Relaxed structures from a DFT study of Mn on Ru's site in RuAl (Pm-3m)

They can include metastable forms and reference structures, such as a clean host or a free molecule. Learned potentials proposed many of the starting structures, and made any amorphous part.

A periodic cell (Al64MnRu63, net moment 2.6 μB), relaxed in PBEsol:
128
Lattice="11.9032 0 0 0 11.9032 0 0 0 11.9032" pbc="T T T"
Mn 0 0 0
Ru 2.906 0 0
Ru 5.952 0 0
Ru 8.997 0 0
Ru 0 2.906 0
Ru 2.979 2.979 0
Ru 5.952 2.973 0
Ru 8.924 2.979 0
Ru 0 5.952 0
Ru 2.973 5.952 0
Ru 5.952 5.952 0
Ru 8.93 5.952 0
Ru 2.979 8.924 0
Ru 5.952 8.93 0
Ru 8.924 8.924 0
Ru 0 8.997 0
Al 1.522 1.522 1.522
Al 4.457 1.481 1.481
Al 7.446 1.481 1.481
Al 10.381 1.522 1.522
Al 1.481 4.457 1.481
Al 4.464 4.464 1.485
Al 7.439 4.464 1.485
Al 10.422 4.457 1.481
Al 1.481 7.446 1.481
Al 4.464 7.439 1.485
Al 7.439 7.439 1.485
Al 10.422 7.446 1.481
Al 1.522 10.381 1.522
Al 4.457 10.422 1.481
Al 7.446 10.422 1.481
Al 10.381 10.381 1.522
Ru 0 0 2.906
Ru 2.979 0 2.979
Ru 5.952 0 2.973
Ru 8.924 0 2.979
Ru 0 2.979 2.979
Ru 2.988 2.988 2.988
Ru 5.952 2.973 2.973
Ru 8.915 2.988 2.988
Ru 0 5.952 2.973
Ru 2.973 5.952 2.973
Ru 5.952 5.952 2.973
Ru 8.93 5.952 2.973
Ru 0 8.924 2.979
Ru 2.988 8.915 2.988
Ru 5.952 8.93 2.973
Ru 8.915 8.915 2.988
Al 1.481 1.481 4.457
Al 4.464 1.485 4.464
Al 7.439 1.485 4.464
Al 10.422 1.481 4.457
Al 1.485 4.464 4.464
Al 4.468 4.468 4.468
Al 7.435 4.468 4.468
Al 10.418 4.464 4.464
Al 1.485 7.439 4.464
Al 4.468 7.435 4.468
Al 7.435 7.435 4.468
Al 10.418 7.439 4.464
Al 1.481 10.422 4.457
Al 4.464 10.418 4.464
Al 7.439 10.418 4.464
Al 10.422 10.422 4.457
Ru 0 0 5.952
Ru 2.973 0 5.952
Ru 5.952 0 5.952
Ru 8.93 0 5.952
Ru 0 2.973 5.952
Ru 2.973 2.973 5.952
Ru 5.952 2.973 5.952
Ru 8.93 2.973 5.952
Ru 0 5.952 5.952
Ru 2.973 5.952 5.952
Ru 5.952 5.952 5.952
Ru 8.931 5.952 5.952
Ru 0 8.93 5.952
Ru 2.973 8.93 5.952
Ru 5.952 8.931 5.952
Ru 8.93 8.93 5.952
Al 1.481 1.481 7.446
Al 4.464 1.485 7.439
Al 7.439 1.485 7.439
Al 10.422 1.481 7.446
Al 1.485 4.464 7.439
Al 4.468 4.468 7.435
Al 7.435 4.468 7.435
Al 10.418 4.464 7.439
Al 1.485 7.439 7.439
Al 4.468 7.435 7.435
Al 7.435 7.435 7.435
Al 10.418 7.439 7.439
Al 1.481 10.422 7.446
Al 4.464 10.418 7.439
Al 7.439 10.418 7.439
Al 10.422 10.422 7.446
Ru 2.979 0 8.924
Ru 5.952 0 8.93
Ru 8.924 0 8.924
Ru 0 2.979 8.924
Ru 2.988 2.988 8.915
Ru 5.952 2.973 8.93
Ru 8.915 2.988 8.915
Ru 0 5.952 8.93
Ru 2.973 5.952 8.93
Ru 5.952 5.952 8.931
Ru 8.93 5.952 8.93
Ru 0 8.924 8.924
Ru 2.988 8.915 8.915
Ru 5.952 8.93 8.93
Ru 8.915 8.915 8.915
Ru 0 0 8.997
Al 1.522 1.522 10.381
Al 4.457 1.481 10.422
Al 7.446 1.481 10.422
Al 10.381 1.522 10.381
Al 1.481 4.457 10.422
Al 4.464 4.464 10.418
Al 7.439 4.464 10.418
Al 10.422 4.457 10.422
Al 1.481 7.446 10.422
Al 4.464 7.439 10.418
Al 7.439 7.439 10.418
Al 10.422 7.446 10.422
Al 1.522 10.381 10.381
Al 4.457 10.422 10.422
Al 7.446 10.422 10.422
Al 10.381 10.381 10.381

A periodic cell (Al64MnRu63, net moment 1.4 μB), relaxed in r2SCAN:
128
Lattice="11.9309 0 0 0 11.9309 0 0 0 11.9309" pbc="T T T"
Mn 0 0 0
Ru 2.905 0 0
Ru 5.965 0 0
Ru 9.026 0 0
Ru 0 2.905 0
Ru 2.988 2.988 0
Ru 5.965 2.979 0
Ru 8.943 2.988 0
Ru 0 5.965 0
Ru 2.979 5.965 0
Ru 5.965 5.965 0
Ru 8.952 5.965 0
Ru 2.988 8.943 0
Ru 8.943 8.943 0
Ru 0 9.026 0
Ru 5.965 8.952 0
Al 1.54 1.54 1.54
Al 4.466 1.484 1.484
Al 7.465 1.484 1.484
Al 10.391 1.54 1.54
Al 1.484 4.466 1.484
Al 4.476 4.476 1.488
Al 7.455 4.476 1.488
Al 10.447 4.466 1.484
Al 1.484 7.465 1.484
Al 4.476 7.455 1.488
Al 7.455 7.455 1.488
Al 10.447 7.465 1.484
Al 1.54 10.391 1.54
Al 4.466 10.447 1.484
Al 7.465 10.447 1.484
Al 10.391 10.391 1.54
Ru 0 0 2.905
Ru 2.988 0 2.988
Ru 5.965 0 2.979
Ru 8.943 0 2.988
Ru 0 2.988 2.988
Ru 3 3 3
Ru 5.965 2.98 2.98
Ru 8.931 3 3
Ru 0 5.965 2.979
Ru 2.98 5.965 2.98
Ru 5.965 5.965 2.979
Ru 8.951 5.965 2.98
Ru 0 8.943 2.988
Ru 3 8.931 3
Ru 8.931 8.931 3
Ru 5.965 8.951 2.98
Al 1.484 1.484 4.466
Al 4.476 1.488 4.476
Al 7.455 1.488 4.476
Al 10.447 1.484 4.466
Al 1.488 4.476 4.476
Al 4.48 4.48 4.48
Al 7.45 4.48 4.48
Al 10.443 4.476 4.476
Al 1.488 7.455 4.476
Al 4.48 7.45 4.48
Al 7.45 7.45 4.48
Al 10.443 7.455 4.476
Al 1.484 10.447 4.466
Al 4.476 10.443 4.476
Al 7.455 10.443 4.476
Al 10.447 10.447 4.466
Ru 0 0 5.965
Ru 2.979 0 5.965
Ru 5.965 0 5.965
Ru 8.952 0 5.965
Ru 0 2.979 5.965
Ru 2.98 2.98 5.965
Ru 5.965 2.979 5.965
Ru 8.951 2.98 5.965
Ru 0 5.965 5.965
Ru 2.979 5.965 5.965
Ru 5.965 5.965 5.965
Ru 8.952 5.965 5.965
Ru 0 8.952 5.965
Ru 2.98 8.951 5.965
Ru 5.965 8.952 5.965
Ru 8.951 8.951 5.965
Al 1.484 1.484 7.465
Al 4.476 1.488 7.455
Al 7.455 1.488 7.455
Al 10.447 1.484 7.465
Al 1.488 4.476 7.455
Al 4.48 4.48 7.45
Al 7.45 4.48 7.45
Al 10.443 4.476 7.455
Al 1.488 7.455 7.455
Al 4.48 7.45 7.45
Al 7.45 7.45 7.45
Al 10.443 7.455 7.455
Al 1.484 10.447 7.465
Al 4.476 10.443 7.455
Al 7.455 10.443 7.455
Al 10.447 10.447 7.465
Ru 2.988 0 8.943
Ru 8.943 0 8.943
Ru 0 2.988 8.943
Ru 3 3 8.931
Ru 8.931 3 8.931
Ru 0 8.943 8.943
Ru 3 8.931 8.931
Ru 8.931 8.931 8.931
Ru 0 0 9.026
Ru 5.965 0 8.952
Ru 5.965 2.98 8.951
Ru 0 5.965 8.952
Ru 2.98 5.965 8.951
Ru 5.965 5.965 8.952
Ru 8.951 5.965 8.951
Ru 5.965 8.951 8.951
Al 1.54 1.54 10.391
Al 4.466 1.484 10.447
Al 7.465 1.484 10.447
Al 10.391 1.54 10.391
Al 1.484 4.466 10.447
Al 4.476 4.476 10.443
Al 7.455 4.476 10.443
Al 10.447 4.466 10.447
Al 1.484 7.465 10.447
Al 4.476 7.455 10.443
Al 7.455 7.455 10.443
Al 10.447 7.465 10.447
Al 1.54 10.391 10.391
Al 4.466 10.447 10.447
Al 7.465 10.447 10.447
Al 10.391 10.391 10.391

A periodic cell (Al64MnRu63, net moment 2.6 μB), relaxed in RPBE:
128
Lattice="12.0847 0 0 0 12.0847 0 0 0 12.0847" pbc="T T T"
Mn 0 0 0
Ru 2.944 0 0
Ru 6.042 0 0
Ru 9.141 0 0
Ru 0 2.944 0
Ru 3.026 3.026 0
Ru 6.042 3.017 0
Ru 9.059 3.026 0
Ru 0 6.042 0
Ru 3.017 6.042 0
Ru 6.042 6.042 0
Ru 9.067 6.042 0
Ru 0 9.141 0
Ru 3.026 9.059 0
Ru 6.042 9.067 0
Ru 9.059 9.059 0
Al 4.524 1.503 1.503
Al 7.56 1.503 1.503
Al 1.503 4.524 1.503
Al 4.533 4.533 1.507
Al 7.552 4.533 1.507
Al 10.581 4.524 1.503
Al 1.503 7.56 1.503
Al 4.533 7.552 1.507
Al 7.552 7.552 1.507
Al 10.581 7.56 1.503
Al 4.524 10.581 1.503
Al 7.56 10.581 1.503
Al 1.554 1.554 1.554
Al 10.53 1.554 1.554
Al 1.554 10.53 1.554
Al 10.53 10.53 1.554
Ru 0 0 2.944
Ru 3.026 0 3.026
Ru 6.042 0 3.017
Ru 9.059 0 3.026
Ru 0 3.026 3.026
Ru 3.037 3.037 3.037
Ru 6.042 3.018 3.018
Ru 9.048 3.037 3.037
Ru 0 6.042 3.017
Ru 3.018 6.042 3.018
Ru 6.042 6.042 3.018
Ru 9.066 6.042 3.018
Ru 3.037 9.048 3.037
Ru 9.048 9.048 3.037
Ru 0 9.059 3.026
Ru 6.042 9.066 3.018
Al 1.503 1.503 4.524
Al 4.533 1.507 4.533
Al 7.552 1.507 4.533
Al 10.581 1.503 4.524
Al 1.507 4.533 4.533
Al 4.538 4.538 4.538
Al 7.547 4.538 4.538
Al 10.577 4.533 4.533
Al 4.538 7.547 4.538
Al 7.547 7.547 4.538
Al 1.507 7.552 4.533
Al 10.577 7.552 4.533
Al 1.503 10.581 4.524
Al 4.533 10.577 4.533
Al 7.552 10.577 4.533
Al 10.581 10.581 4.524
Ru 0 0 6.042
Ru 3.017 0 6.042
Ru 6.042 0 6.042
Ru 9.067 0 6.042
Ru 0 3.017 6.042
Ru 3.018 3.018 6.042
Ru 6.042 3.018 6.042
Ru 9.066 3.018 6.042
Ru 0 6.042 6.042
Ru 3.018 6.042 6.042
Ru 6.042 6.042 6.042
Ru 9.067 6.042 6.042
Ru 0 9.067 6.042
Ru 3.018 9.066 6.042
Ru 6.042 9.067 6.042
Ru 9.066 9.066 6.042
Al 4.538 4.538 7.547
Al 7.547 4.538 7.547
Al 4.538 7.547 7.547
Al 7.547 7.547 7.547
Al 1.503 1.503 7.56
Al 4.533 1.507 7.552
Al 7.552 1.507 7.552
Al 10.581 1.503 7.56
Al 1.507 4.533 7.552
Al 10.577 4.533 7.552
Al 1.507 7.552 7.552
Al 10.577 7.552 7.552
Al 1.503 10.581 7.56
Al 4.533 10.577 7.552
Al 7.552 10.577 7.552
Al 10.581 10.581 7.56
Ru 3.037 3.037 9.048
Ru 9.048 3.037 9.048
Ru 3.037 9.048 9.048
Ru 9.048 9.048 9.048
Ru 0 0 9.141
Ru 3.026 0 9.059
Ru 6.042 0 9.067
Ru 9.059 0 9.059
Ru 0 3.026 9.059
Ru 6.042 3.018 9.066
Ru 0 6.042 9.067
Ru 3.018 6.042 9.066
Ru 6.042 6.042 9.067
Ru 9.066 6.042 9.066
Ru 0 9.059 9.059
Ru 6.042 9.066 9.066
Al 1.554 1.554 10.53
Al 10.53 1.554 10.53
Al 1.554 10.53 10.53
Al 10.53 10.53 10.53
Al 4.524 1.503 10.581
Al 7.56 1.503 10.581
Al 1.503 4.524 10.581
Al 4.533 4.533 10.577
Al 7.552 4.533 10.577
Al 10.581 4.524 10.581
Al 1.503 7.56 10.581
Al 4.533 7.552 10.577
Al 7.552 7.552 10.577
Al 10.581 7.56 10.581
Al 4.524 10.581 10.581
Al 7.56 10.581 10.581
